Relaxed point defects in IZn3O6 (R3)

Each is one defect in a periodic cell, named by the atoms that it adds and removes. Nearby atoms may have rearranged, and its site needn't be the most stable one. Unless it was free, the lattice is the bulk crystal's, which may come from another functional.

I in place of one Zn atom (I9O48Zn23, charge +1), loosely relaxed in r2SCAN:
80
Lattice="0 0 -10.0299 -9.0763 5.2402 -3.3433 9.0763 5.2402 -3.3433" pbc="T T T"
O 0.306 8.96 -15.621
Zn -1.372 8.22 -14.632
O 2.999 8.042 -14.236
O -4.079 6.406 -14.101
O 3.597 4.783 -12.893
O -1.465 8.854 -12.837
O -5.204 4.55 -12.686
I 5.451 5.299 -12.601
O 0.253 3.737 -12.303
Zn -3.534 5.689 -12.26
O -1.441 5.808 -12.321
O 1.159 6.243 -12.285
Zn 2.258 8.14 -12.331
O 7.801 5.842 -12.231
Zn -1.383 3.078 -11.3
Zn -6.502 5.146 -11.251
Zn -1.133 7.566 -11.308
Zn 2.507 5.161 -11.25
O 3.428 7.008 -11.189
O -5.721 7.057 -11.222
O -3.159 7.269 -11.163
O 2.722 2.781 -11.071
O 0.637 8.921 -11.005
O -3.53 3.907 -10.914
O 5.167 3.98 -10.894
O -1.31 3.64 -9.471
O -7.001 4.847 -9.436
O 2.2 4.858 -9.4
O -0.766 7.27 -9.421
Zn 2.212 2.917 -9.052
O 1.302 0.97 -9.038
Zn 5.929 4.517 -9.042
O -4.32 6.347 -8.993
O 4.996 6.423 -9.001
Zn 0.892 8.301 -9.041
Zn -3.159 4.349 -8.932
O 3.057 8.203 -8.904
I -0.034 5.256 -8.709
I -9.056 5.23 -8.636
Zn -5.981 5.813 -7.977
Zn 3.192 5.833 -8.028
Zn -1.025 2.339 -7.915
Zn -2.01 7.676 -7.879
O -1.2 9.585 -7.756
O -3.007 2.55 -7.728
O 0.607 3.734 -7.667
O -4.841 4.2 -7.75
O 4.475 4.197 -7.744
O -1.654 5.432 -7.687
O 7.519 5.378 -7.58
O 0.893 6.541 -7.638
I 4.564 2.644 -6.695
I -4.508 2.701 -6.686
O 3.084 6.346 -6.165
O -0.686 2.05 -5.988
O -5.827 6.158 -5.99
O -2.476 7.334 -5.979
Zn -2.28 5.396 -5.77
Zn 1.338 7.163 -5.78
Zn 0.941 3.128 -5.735
Zn 6.812 5.46 -5.709
O 3.077 3.155 -5.645
O 5.725 3.573 -5.557
O -3.564 3.79 -5.422
I -4.692 7.656 -5.258
Zn 3.274 4.965 -4.801
Zn -2.028 2.484 -4.591
Zn -5.631 4.714 -4.573
O -1.24 4.39 -4.466
O -7.683 4.558 -4.497
O 1.335 4.573 -4.479
O -0.074 6.714 -4.492
O 5.22 6.185 -4.388
O 1.087 1.219 -4.238
I -9.01 5.222 -3.351
I 0.002 5.241 -3.35
O -2.399 2.21 -2.722
Zn 1.342 1.883 -2.358
I -4.555 2.701 -1.949
O -0.132 1.435 -1.163

I in place of one Zn atom (I9O48Zn23, charge +3), loosely relaxed in r2SCAN:
80
Lattice="0 0 -10.0299 -9.0763 5.2402 -3.3433 9.0763 5.2402 -3.3433" pbc="T T T"
I 0.014 10.469 -16.692
O 0.309 8.9 -15.701
Zn -1.294 8.21 -14.589
O 2.912 8.256 -14.437
O 5.117 6.788 -14.049
O -4.188 7.107 -13.708
I -0.037 5.249 -13.376
O 3.693 4.832 -12.953
O -5.157 4.668 -12.882
O -1.498 8.927 -12.848
Zn 2.213 8.02 -12.514
Zn -3.52 5.779 -12.366
O -1.44 6.006 -12.431
I 5.22 5.722 -12.282
O 1.236 6.196 -12.338
O 0.07 3.826 -12.151
O 7.935 5.82 -12.04
O 2.597 2.676 -11.41
O 3.68 6.795 -11.382
Zn 2.335 4.853 -11.336
Zn -6.47 5.099 -11.262
Zn -1.175 7.643 -11.293
Zn -1.56 3.053 -11.175
O -5.722 6.992 -11.161
O -3.484 4.089 -11.134
O 0.65 8.767 -11.114
O -3.134 7.201 -11.017
O 5.098 4.483 -10.883
O 2.158 4.609 -9.452
O -6.93 4.785 -9.39
O -0.793 7.298 -9.406
Zn 2.404 2.686 -9.297
O -1.514 3.687 -9.33
O 1.428 0.885 -9.161
Zn -3.2 4.665 -9.153
O 3.015 8.375 -9.199
Zn 0.866 8.282 -9.134
Zn 5.926 4.584 -9.032
O -4.31 6.366 -8.881
O 4.77 6.437 -8.833
I -0.047 5.27 -8.719
I -8.953 5.184 -8.62
Zn 3.079 5.617 -7.986
O -4.603 3.991 -7.909
Zn -5.891 5.623 -7.905
Zn -2.041 7.696 -7.87
Zn -0.993 2.368 -7.838
O 4.477 4.133 -7.774
O 1.089 6.535 -7.801
O -3.001 1.918 -7.621
O 0.444 3.849 -7.563
O -1.589 5.647 -7.642
O -1.407 9.627 -7.564
O 7.634 5.38 -7.534
I 4.546 2.631 -6.67
I -4.452 2.653 -6.629
O 3.112 6.26 -6.118
O -5.148 5.923 -5.976
O -0.545 2.029 -5.892
Zn 1.399 7.198 -5.869
Zn 1.028 3.152 -5.786
Zn -2.172 5.328 -5.815
O -2.586 7.286 -5.834
Zn 6.834 5.383 -5.71
O 3.05 3.142 -5.643
O -3.317 3.624 -5.557
O 5.647 3.621 -5.491
I -4.611 7.606 -5.341
Zn 3.213 4.934 -4.775
O -7.856 4.596 -4.652
Zn -5.898 4.724 -4.578
O -0.027 6.631 -4.608
Zn -1.899 2.404 -4.493
O -1.298 4.364 -4.386
O 1.319 4.391 -4.299
O 1.261 0.992 -4.064
O -2.473 2.076 -2.678
Zn 1.033 2.034 -2.439
I -4.543 2.773 -2.05
O -0.269 1.467 -1.077

I in place of one Zn atom (I9O48Zn23, charge -1), loosely relaxed in r2SCAN:
80
Lattice="0 0 -10.0299 -9.0763 5.2402 -3.3433 9.0763 5.2402 -3.3433" pbc="T T T"
O 0.664 8.984 -15.635
Zn -1.172 8.43 -14.672
O -4.108 6.465 -14.108
O 3.146 7.743 -14.131
O 3.684 4.689 -12.834
O -1.342 8.714 -12.749
O -5.298 4.635 -12.621
O 0.229 3.7 -12.364
O -1.516 5.672 -12.417
I 5.64 5.297 -12.289
Zn 2.397 8.175 -12.34
Zn -3.64 5.621 -12.24
O 1.087 6.221 -12.242
I 0.05 10.422 -12.005
Zn -6.732 5.189 -11.422
Zn -1.12 7.382 -11.381
Zn -1.416 3.128 -11.329
Zn 2.518 5.139 -11.299
O 7.348 5.393 -11.25
O -5.768 7.1 -11.247
O -3.177 7.197 -11.209
O 2.669 2.724 -11.13
O 3.391 6.976 -11.076
O 0.752 8.984 -10.972
O -3.48 3.795 -10.913
O 5.1 4.098 -10.794
I -4.508 7.856 -10.082
O -7.038 4.826 -9.572
O -0.733 7.088 -9.56
O -1.276 3.405 -9.41
O 2.213 4.849 -9.422
Zn 2.125 2.924 -9.069
O -4.341 6.275 -9.084
O 1.015 1.252 -8.97
Zn 6.079 4.525 -9.038
Zn 0.777 8.409 -9.028
Zn -3.134 4.258 -8.938
O 5.01 6.552 -8.905
O 2.987 8.31 -8.863
I -0.022 5.258 -8.688
Zn -6 5.846 -8.101
O -0.913 9.312 -8.143
Zn 3.261 5.734 -8.041
Zn -1.028 2.124 -7.904
Zn -1.997 7.628 -7.935
O -4.993 4.142 -7.848
O 4.569 4.179 -7.788
O -1.724 5.445 -7.756
O 0.806 6.628 -7.662
O -3.033 2.668 -7.609
O 7.513 5.384 -7.622
O 0.642 3.877 -7.54
I -4.588 2.777 -6.628
O 3.089 6.219 -6.199
O -5.712 6.211 -6.11
O -0.641 2.056 -5.986
O -2.349 7.438 -5.969
Zn -2.228 5.508 -5.777
Zn 1.421 7.126 -5.776
Zn 0.951 3.16 -5.699
Zn 6.953 5.542 -5.725
O 3.114 3.141 -5.644
O 5.738 3.486 -5.583
O -3.667 3.973 -5.439
I -4.737 7.668 -5.306
I 4.589 7.79 -5.314
Zn -2.056 2.527 -4.709
Zn 3.411 4.942 -4.717
O -1.145 4.387 -4.627
O 5.314 6.161 -4.573
Zn -5.564 4.771 -4.509
O -7.619 4.927 -4.531
O -0.046 6.723 -4.499
O 1.414 4.593 -4.447
O 1.145 1.205 -4.289
I 0.011 5.222 -3.391
I 9.047 5.229 -3.439
O -2.485 2.367 -2.861
Zn 1.284 1.763 -2.364
O -0.41 1.366 -1.453

I in place of one Zn atom (I9O48Zn23, charge -3), loosely relaxed in r2SCAN:
80
Lattice="0 0 -10.0299 -9.0763 5.2402 -3.3433 9.0763 5.2402 -3.3433" pbc="T T T"
O 0.679 9.015 -15.61
Zn -1.145 8.349 -14.688
O 3.074 7.71 -14.199
I 0.037 5.291 -13.385
O -1.556 8.83 -12.848
O 3.856 4.584 -12.694
O -5.272 4.758 -12.606
Zn -3.842 6.113 -12.609
O -1.514 5.855 -12.513
O 0.105 3.751 -12.371
Zn 2.208 8.059 -12.426
I 6.009 5.245 -12.09
O 1.139 6.206 -12.146
Zn -6.685 5.177 -11.36
Zn -1.224 7.519 -11.413
O 2.506 2.747 -11.274
Zn -1.466 3.139 -11.297
Zn 2.67 5.204 -11.291
O 7.852 5.723 -11.287
O 3.446 7.103 -11.197
O -3.223 7.161 -11.122
O 0.526 8.872 -11.064
O -3.51 3.573 -10.781
O 4.667 2.925 -10.135
O -0.884 7.074 -9.581
O -7.023 4.735 -9.537
O -1.236 3.628 -9.442
O 2.317 4.838 -9.448
Zn 2.4 2.911 -9.257
Zn 5.761 4.422 -9.294
O 1.234 1.212 -9.146
O 4.94 6.347 -9.078
Zn 0.602 8.462 -9.069
O -4.414 6.269 -9.043
Zn -3.175 4.346 -8.938
O 3.134 8.272 -8.858
I 9.017 5.237 -8.705
I -0.069 5.332 -8.732
O -0.995 9.375 -8.175
Zn -6.05 5.723 -8.064
Zn 3.24 5.738 -8.033
Zn -1.985 7.667 -7.851
O 3.218 1.904 -7.777
Zn -0.937 2.409 -7.829
O -1.737 5.468 -7.765
O -2.974 2.625 -7.727
O 4.579 4.199 -7.665
O 0.743 6.759 -7.71
O -4.765 4.281 -7.618
O 7.501 5.511 -7.632
O 0.553 3.956 -7.529
I 4.533 2.625 -6.655
I -4.476 2.722 -6.652
O 3.034 6.203 -6.229
O -5.908 6.313 -6.182
O -2.215 7.381 -5.952
O -0.461 2.128 -5.893
Zn 1.453 7.197 -5.833
Zn 1.067 3.343 -5.729
Zn -2.363 5.457 -5.745
Zn 6.905 5.517 -5.701
O 3.108 3.199 -5.551
O 5.71 3.448 -5.497
O -3.384 3.624 -5.412
I -4.791 7.661 -5.263
I 4.58 7.79 -5.328
O -1.036 4.485 -4.667
O 5.193 6.105 -4.729
Zn -1.872 2.568 -4.597
O -7.669 4.81 -4.611
Zn 3.493 4.985 -4.585
O -4.067 5.979 -4.561
Zn -5.681 4.717 -4.51
O 0.139 6.828 -4.394
O 1.5 4.63 -4.31
O 1.087 1.011 -4.235
O -2.493 2.366 -2.811
Zn 1.219 1.788 -2.425
O -0.399 1.422 -1.405
I 0.02 0.036 -0.065

I in place of one Zn atom (I9O48Zn23, charge +2, atomic moments summing to 0.8 μB), loosely relaxed in r2SCAN:
80
Lattice="0 0 -10.0299 -9.0763 5.2402 -3.3433 9.0763 5.2402 -3.3433" pbc="T T T"
O 0.334 8.967 -15.608
Zn -1.363 8.227 -14.618
O 2.997 8.065 -14.199
O -4.16 6.394 -14.073
O 3.663 4.79 -12.935
O -1.472 8.869 -12.824
O -5.22 4.454 -12.732
I 5.452 5.359 -12.546
O 0.239 3.731 -12.31
Zn -3.515 5.724 -12.268
O -1.428 5.824 -12.327
O 1.19 6.212 -12.296
Zn 2.234 8.139 -12.306
O 7.84 5.843 -12.188
Zn -1.382 3.098 -11.297
Zn -6.533 5.144 -11.256
Zn 2.484 5.099 -11.254
Zn -1.123 7.573 -11.295
O -5.682 7.017 -11.239
O 3.431 6.964 -11.201
O 2.706 2.826 -11.113
O -3.134 7.273 -11.129
O 0.637 8.91 -11.021
O -3.554 4.015 -10.924
O 5.174 3.978 -10.898
O -1.347 3.653 -9.471
O 2.196 4.841 -9.385
O -7.017 4.855 -9.443
O -0.748 7.274 -9.399
O 1.345 0.968 -9.101
Zn 0.905 8.296 -9.064
Zn 2.23 2.899 -9.048
Zn 5.927 4.517 -9.028
O -4.308 6.361 -8.963
O 4.994 6.42 -8.995
Zn -3.154 4.414 -8.939
O 3.046 8.192 -8.934
I -0.01 5.253 -8.699
I -9.063 5.24 -8.634
Zn -5.984 5.799 -7.995
Zn 3.199 5.833 -8.023
Zn -1.031 2.357 -7.91
Zn -2.037 7.659 -7.882
O -3.039 2.472 -7.785
O -4.84 4.167 -7.791
O 4.457 4.181 -7.761
O 0.596 3.712 -7.663
O -1.642 5.453 -7.679
O -1.256 9.575 -7.681
O 0.945 6.506 -7.623
O 7.532 5.402 -7.549
I 4.568 2.644 -6.693
I -4.516 2.687 -6.7
O 3.138 6.392 -6.15
O -0.706 2.045 -5.984
O -5.831 6.141 -6.001
O -2.508 7.339 -5.949
Zn -2.262 5.394 -5.777
Zn 1.351 7.178 -5.779
Zn 0.926 3.108 -5.718
O 3.061 3.153 -5.672
Zn 6.853 5.481 -5.687
O 5.698 3.597 -5.54
O -3.547 3.776 -5.467
I -4.702 7.629 -5.262
Zn 3.273 4.952 -4.835
Zn -2.044 2.482 -4.598
Zn -5.656 4.685 -4.613
O -1.236 4.389 -4.471
O -7.711 4.561 -4.535
O 1.343 4.568 -4.481
O -0.065 6.714 -4.499
O 5.342 6.203 -4.294
O 1.097 1.232 -4.244
I -9.011 5.216 -3.351
I 0.005 5.241 -3.357
O -2.448 2.266 -2.725
Zn 1.306 1.883 -2.362
I -4.555 2.743 -1.9
O -0.189 1.413 -1.185

I in place of one Zn atom (I9O48Zn23, charge -2, atomic moments summing to 0.9 μB), loosely relaxed in r2SCAN:
80
Lattice="0 0 -10.0299 -9.0763 5.2402 -3.3433 9.0763 5.2402 -3.3433" pbc="T T T"
O 0.581 9.001 -15.579
Zn -1.215 8.295 -14.683
O 3.026 7.797 -14.267
I -8.973 5.277 -13.384
I 0.033 5.28 -13.381
O -1.561 8.879 -12.871
O 3.858 4.64 -12.697
O -5.227 4.746 -12.605
Zn -3.791 6.101 -12.612
O -1.508 5.869 -12.494
Zn 2.239 8.056 -12.435
O 0.104 3.749 -12.343
I 5.864 5.235 -12.208
O 1.145 6.214 -12.164
O 7.933 5.81 -11.757
Zn -1.226 7.555 -11.398
O 2.509 2.765 -11.282
Zn -1.496 3.155 -11.288
Zn -6.563 5.181 -11.292
Zn 2.636 5.205 -11.275
O 3.46 7.089 -11.215
O -3.207 7.168 -11.117
O 0.539 8.903 -11.033
O -3.529 3.554 -10.782
O 4.679 2.89 -10.136
O -1.251 3.714 -9.461
O -7.003 4.739 -9.5
O -0.887 7.166 -9.543
O 2.312 4.841 -9.431
Zn 2.489 2.921 -9.265
Zn 5.739 4.412 -9.323
O 1.349 1.146 -9.141
O 4.982 6.314 -9.109
O -4.389 6.284 -9.024
Zn 0.581 8.464 -9.022
Zn -3.184 4.379 -8.949
O 3.181 8.207 -8.852
I 9.047 5.238 -8.666
I -0.075 5.352 -8.708
Zn -6.029 5.734 -8.047
Zn 3.254 5.775 -8.046
O -1.073 9.437 -7.984
Zn -0.962 2.457 -7.861
O 3.243 1.897 -7.769
O -2.967 2.599 -7.771
Zn -2.022 7.648 -7.826
O 4.573 4.2 -7.674
O -1.739 5.491 -7.747
O 0.727 6.77 -7.672
O -4.75 4.272 -7.609
O 7.562 5.499 -7.565
O 0.52 3.958 -7.525
I 4.55 2.637 -6.652
I -4.445 2.695 -6.675
O 3.023 6.225 -6.243
O -5.928 6.279 -6.161
O -0.522 2.088 -5.957
O -2.297 7.349 -5.929
Zn 1.437 7.191 -5.808
Zn 1.038 3.293 -5.72
Zn -2.355 5.411 -5.749
Zn 6.856 5.504 -5.663
O 3.115 3.195 -5.553
O 5.731 3.476 -5.503
O -3.356 3.594 -5.43
I 4.568 7.799 -5.356
I -4.802 7.594 -5.252
O 5.133 6.111 -4.744
Zn -1.883 2.52 -4.592
O -1.046 4.445 -4.637
O -7.651 4.723 -4.622
Zn 3.459 4.989 -4.63
O -4.074 5.945 -4.566
Zn -5.668 4.668 -4.512
O 0.102 6.802 -4.41
O 1.093 1.105 -4.261
O 1.489 4.599 -4.309
O -2.46 2.32 -2.789
Zn 1.185 1.854 -2.433
O -0.353 1.452 -1.269

I in place of one O atom (I9O47Zn24, charge +1), loosely relaxed in r2SCAN:
80
Lattice="0 0 -10.0299 -9.0763 5.2402 -3.3433 9.0763 5.2402 -3.3433" pbc="T T T"
O 0.548 8.948 -15.738
Zn -1.303 8.507 -14.75
O 3.134 8.277 -14.18
O -1.339 8.859 -12.883
O 3.419 4.363 -12.679
Zn -3.429 5.919 -12.424
O 1.246 6.307 -12.446
O 0.351 3.862 -12.281
O -1.35 5.871 -12.282
Zn 2.304 8.127 -12.307
O 7.891 5.573 -12.129
I -0.009 10.463 -12.065
Zn 4.805 5.545 -11.596
Zn -1.401 3.265 -11.359
O -3.553 4.257 -11.288
Zn 2.098 4.874 -11.315
O -5.601 6.96 -11.278
Zn -1.007 7.578 -11.286
Zn -6.533 5.128 -11.237
O -3.087 7.449 -11.209
O 3.339 6.873 -11.08
O 0.622 8.932 -11.059
O 2.772 2.508 -10.942
O 5.15 3.879 -10.662
I -4.507 7.84 -10.018
O -1.571 3.553 -9.449
O 2.093 4.757 -9.426
O -6.983 4.872 -9.39
O -0.622 7.259 -9.393
Zn -3.24 4.48 -9.207
O -4.256 6.219 -9.109
Zn 0.914 8.46 -9.082
O 2.988 8.527 -9.107
O 1.309 1.015 -8.989
Zn 2.228 2.849 -9.001
Zn 5.978 4.275 -8.846
O 4.7 6.539 -8.712
I -0.015 5.215 -8.648
Zn -1.223 2.237 -7.982
O -4.7 3.976 -7.966
Zn -5.894 5.733 -8.033
Zn 3.083 5.72 -7.892
Zn -1.932 7.712 -7.911
O -0.996 9.556 -7.874
O 0.566 3.652 -7.679
O 4.372 4.173 -7.668
O 7.462 5.255 -7.668
O 1.077 6.411 -7.663
O -1.558 5.5 -7.591
O -3.168 1.84 -7.547
I -4.569 2.654 -6.629
O -5.827 6.301 -6.229
O -0.781 2.05 -6.066
O 3.091 6.342 -5.968
O -2.372 7.571 -6.023
Zn 7.437 5.737 -5.814
Zn 1.316 7.092 -5.805
Zn 0.882 3.051 -5.748
Zn -2.315 5.636 -5.698
O 3.047 2.997 -5.619
O -3.48 3.785 -5.605
O 5.682 3.447 -5.497
Zn -5.585 4.948 -4.758
Zn -2.03 2.597 -4.681
O -7.634 4.844 -4.651
O 1.262 4.604 -4.616
Zn 3.25 4.799 -4.612
O -0.135 6.785 -4.555
O -1.311 4.497 -4.446
O 0.878 1.24 -4.23
O -3.992 6.267 -4.232
I 5.605 6.097 -3.907
I 0.001 5.322 -3.427
I -8.929 5.246 -3.349
O -5.556 4.407 -2.88
O -2.237 2.323 -2.824
Zn 1.384 1.744 -2.352
I -4.666 2.903 -2.135
I 4.386 2.592 -1.892
O -0.187 1.524 -1.099

I in place of one O atom (I9O47Zn24, charge +3), loosely relaxed in r2SCAN:
80
Lattice="0 0 -10.0299 -9.0763 5.2402 -3.3433 9.0763 5.2402 -3.3433" pbc="T T T"
O 0.385 8.994 -15.627
Zn -1.256 8.068 -14.685
O 2.959 8.368 -14.278
O -4.339 6.527 -14.11
I 5.282 5.979 -13.448
O -1.643 9.253 -13.272
O -1.441 6.126 -12.499
Zn -3.537 5.943 -12.394
O 1.218 6.195 -12.364
Zn 2.208 8.107 -12.354
O 0.061 3.841 -12.179
Zn -1.469 3.006 -11.27
O 2.641 2.981 -11.33
Zn 2.61 5.117 -11.288
O -5.551 6.957 -11.322
O -3.523 4.261 -11.193
Zn -6.565 5.175 -11.183
O 3.425 6.959 -11.245
Zn -1.064 7.518 -11.187
O -3.088 7.55 -11.231
O 0.506 8.771 -11.168
Zn 6.46 5.268 -11.118
O 4.911 4.046 -10.792
I -4.515 7.861 -10.014
O -1.511 3.594 -9.455
O 2.116 4.758 -9.416
O -6.978 4.9 -9.317
O -0.697 7.26 -9.318
O 1.465 0.956 -9.155
Zn 2.309 2.822 -9.215
O 3.016 8.428 -9.164
Zn -3.137 4.56 -9.147
O -4.196 6.292 -9.071
Zn 0.949 8.331 -9.145
O -1.11 0.698 -8.88
O 4.742 6.409 -8.864
Zn 5.814 4.311 -8.833
I 0.032 5.243 -8.694
Zn -5.845 5.701 -7.977
Zn 3.075 5.798 -7.994
Zn -1.059 2.468 -7.888
O -4.558 4.051 -7.894
Zn -2 7.644 -7.826
O 1.08 6.476 -7.699
O -1.195 9.555 -7.679
O 0.56 3.713 -7.622
O 4.298 4.209 -7.596
O 7.431 5.194 -7.637
O -1.556 5.493 -7.628
O -2.977 1.963 -7.509
I -4.511 2.607 -6.698
O -5.754 6.301 -6.167
O 3.116 6.437 -6.091
O -0.749 1.997 -5.934
O -2.546 7.297 -5.918
Zn 1.39 7.307 -5.868
Zn -2.305 5.326 -5.805
Zn 6.916 5.335 -5.753
Zn 0.884 3.019 -5.739
O 3.015 2.937 -5.637
O 5.683 3.534 -5.487
O -3.503 3.688 -5.497
I -0.017 0.011 -5.308
Zn 2.997 4.847 -5.033
Zn -5.662 4.874 -4.803
O -7.682 4.564 -4.584
O 0.027 6.598 -4.648
Zn -2.073 2.478 -4.51
O -1.358 4.404 -4.367
O 1.253 4.303 -4.347
O 0.923 1.107 -4.121
I -8.941 5.239 -3.394
I -0.032 5.242 -3.351
O 3.652 4.997 -3.207
O -5.278 4.422 -2.941
O -2.434 2.04 -2.661
Zn 1.282 2.043 -2.434
I 4.416 2.606 -1.985
I -4.621 2.924 -2.032
O -0.12 1.444 -1.18

I in place of one O atom (I9O47Zn24, charge -1), loosely relaxed in r2SCAN:
80
Lattice="0 0 -10.0299 -9.0763 5.2402 -3.3433 9.0763 5.2402 -3.3433" pbc="T T T"
O 0.355 8.913 -15.64
Zn -1.429 8.42 -14.622
O 2.924 7.898 -14.283
O -3.873 6.726 -13.947
O 3.698 4.6 -12.799
O -5.41 4.586 -12.748
O -1.444 8.725 -12.698
O 7.585 5.51 -12.417
Zn 5.237 5.768 -12.389
Zn 2.34 8.099 -12.392
Zn -3.77 5.622 -12.315
O -1.436 5.556 -12.253
O 1.133 6.216 -12.285
I 0.125 10.176 -11.753
Zn -1.35 3.338 -11.535
Zn -6.673 5.108 -11.316
Zn 2.473 5.081 -11.306
O 3.412 6.907 -11.279
Zn -1.24 7.343 -11.307
O -5.854 6.96 -11.053
O -3.219 7.032 -11.074
O -3.681 3.924 -10.992
O 5.468 4.181 -10.927
O 0.889 8.699 -10.926
O 2.876 2.951 -10.831
I -4.533 7.768 -9.99
O -1.308 3.851 -9.716
O -7.019 4.786 -9.453
O 2.277 5.177 -9.395
O -0.779 7.186 -9.448
Zn -3.21 4.4 -9.081
O 1.095 0.963 -9.012
Zn 0.948 8.236 -8.973
Zn -1.363 2.185 -8.86
Zn 2.52 3.213 -8.887
Zn 6.017 4.574 -8.915
O -4.301 6.299 -8.861
O 3.056 8.111 -8.938
I 0.061 5.342 -8.653
O -3.289 2.313 -8.541
O 5.287 6.332 -8.473
Zn 3.397 5.976 -8.033
O 4.354 3.948 -7.855
Zn -2.009 7.646 -7.918
O -1.104 9.46 -7.904
O -4.912 4.156 -7.849
Zn -5.994 5.828 -7.836
O 0.946 3.89 -7.696
O -1.589 5.333 -7.635
O 0.788 6.691 -7.531
O 7.718 5.004 -7.282
I -4.532 2.672 -6.813
I 0.043 10.37 -6.749
I -0.97 2.154 -6.344
O 3.126 6.236 -6.145
O -2.406 7.463 -6.031
Zn 1.234 3.338 -5.855
O -5.884 6.302 -5.902
Zn -2.334 5.551 -5.692
Zn 1.364 7.054 -5.65
O 5.717 3.545 -5.623
Zn 6.861 5.542 -5.6
O 3.145 3.098 -5.491
O -3.709 4.187 -5.31
I 4.475 7.812 -5.314
Zn -5.572 4.769 -4.66
O 1.386 4.816 -4.607
Zn 3.472 4.92 -4.649
Zn -2.706 2.717 -4.464
O -1.198 4.406 -4.5
O -7.659 4.593 -4.546
O 5.162 6.23 -4.406
O -0.175 6.797 -4.4
O 1.093 1.039 -4.125
I 0.017 5.25 -3.393
O -2.372 2.243 -2.681
O 0.424 3.678 -2.423
Zn 1.391 1.824 -2.239
I 4.516 2.715 -1.776
O -0.219 1.417 -1.146

O in place of one Zn atom (I8O49Zn23, charge +2), loosely relaxed in r2SCAN:
80
Lattice="0 0 -10.0299 -9.0763 5.2402 -3.3433 9.0763 5.2402 -3.3433" pbc="T T T"
Zn -1.44 8.516 -14.668
O 2.714 8.26 -14.427
O 4.422 6.611 -13.49
I -9.031 5.235 -13.332
O -1.388 8.969 -12.785
O -5.133 4.547 -12.749
O 5.485 6.278 -12.633
O 1.257 6.198 -12.468
Zn -3.469 5.739 -12.369
Zn 2.171 8.152 -12.429
O 0.216 3.734 -12.258
O -1.383 5.837 -12.215
O 7.88 5.671 -12.046
Zn 2.593 5.114 -11.334
Zn -1.081 7.619 -11.276
Zn -1.455 3.102 -11.182
Zn -6.486 5.129 -11.246
O -5.65 6.989 -11.22
O -3.111 7.337 -11.21
O 3.151 7.058 -11.106
O -3.543 3.981 -10.952
O 0.629 8.934 -11.013
O 2.892 2.356 -10.863
O 5.394 3.61 -10.75
I 4.482 7.862 -10.091
O 2.157 4.765 -9.505
O -6.92 4.908 -9.375
O -0.662 7.328 -9.37
O -1.44 3.72 -9.292
O 4.786 6.3 -9.099
O 1.336 0.907 -8.989
Zn 2.214 2.861 -9.026
Zn -3.205 4.546 -9.048
Zn 5.932 4.531 -9.039
O -4.132 6.393 -8.996
Zn 0.992 8.381 -9.043
O 3.198 8.46 -8.894
I -8.998 5.284 -8.637
I 0.037 5.301 -8.631
O -3.297 2.069 -8.283
Zn -5.876 5.895 -8.062
Zn -2.029 7.733 -7.968
Zn -1.1 2.278 -7.932
Zn 3.126 5.704 -7.913
O -4.714 4.153 -7.822
O 4.413 4.167 -7.805
O 0.669 3.757 -7.659
O 1.2 6.535 -7.686
O -1.236 9.643 -7.746
O 7.522 5.539 -7.62
O -1.442 5.694 -7.446
I 4.593 2.655 -6.736
O -5.556 6.473 -6.231
O -2.929 7.587 -6.161
O -0.633 2.057 -6.04
O -3.152 3.425 -5.876
O 3.181 6.162 -5.924
Zn 0.987 3.118 -5.768
O 0.252 8.83 -5.757
Zn -2.326 5.445 -5.666
Zn 6.873 5.41 -5.745
Zn 1.334 7.042 -5.694
O 3.105 3.047 -5.631
O 5.702 3.685 -5.608
I -4.588 7.741 -5.191
O -7.694 4.734 -4.585
Zn -5.676 4.961 -4.575
O -0.323 6.653 -4.574
Zn -1.98 2.385 -4.507
O 1.274 4.582 -4.523
Zn 3.348 4.765 -4.534
O -1.388 4.317 -4.313
O -3.881 6.135 -4.336
O 1.104 1.228 -4.148
I -0.055 5.221 -3.353
O 3.649 3.99 -2.705
O -2.539 2.078 -2.545
Zn 1.328 1.935 -2.283
I -4.653 2.733 -1.894
O -0.156 1.543 -0.993
